Relaxed surfaces of Ta5Ga2C3 (R-3m)

Miller indices refer to the conventional cell with roughly a = 3.1 Å, c = 48.5 Å. A slab's termination, or an adsorbate's site, needn't be the most stable one. Unless it was free, the lattice is the bulk crystal's, which may come from another functional.

A (0001) slab with O added as an adsorbate (C12Ga8OTa20), relaxed in RPBE with the first 20 atoms held:
41
Lattice="6.2553 0 0 -3.1276 5.4172 0 0 0 29.1643" pbc="T T F"
Ga 0 0 6.13
Ga 3.128 0 6.13
Ga -1.564 2.709 6.13
Ga 1.564 2.709 6.13
Ta 0 1.806 8.411
Ta 3.128 1.806 8.411
Ta -1.564 4.514 8.411
Ta 1.564 4.514 8.411
C 1.564 0.903 9.664
C 4.691 0.903 9.664
C 0 3.611 9.664
C 3.128 3.611 9.664
Ta 0 0 10.988
Ta 3.128 0 10.988
Ta -1.564 2.709 10.988
Ta 1.564 2.709 10.988
C 0 1.806 12.305
C 3.128 1.806 12.305
C -1.564 4.514 12.305
C 1.564 4.514 12.305
Ta 1.564 0.903 13.566
Ta 4.691 0.903 13.563
Ta 0 3.612 13.563
Ta 3.128 3.612 13.563
Ga 0.003 0.002 15.762
Ga 3.125 0.002 15.762
Ga -1.564 2.709 15.76
Ga 1.564 2.705 15.762
Ta 1.564 0.903 17.989
Ta 4.691 0.899 17.977
Ta 0.003 3.614 17.977
Ta 3.124 3.614 17.977
C 0.004 1.803 19.224
C 3.124 1.803 19.224
C -1.564 4.519 19.224
C 1.564 4.514 19.181
Ta 0.005 0.003 20.44
Ta 3.123 0.003 20.44
Ta -1.564 2.709 20.358
Ta 1.564 2.703 20.44
O 1.564 0.903 21.577
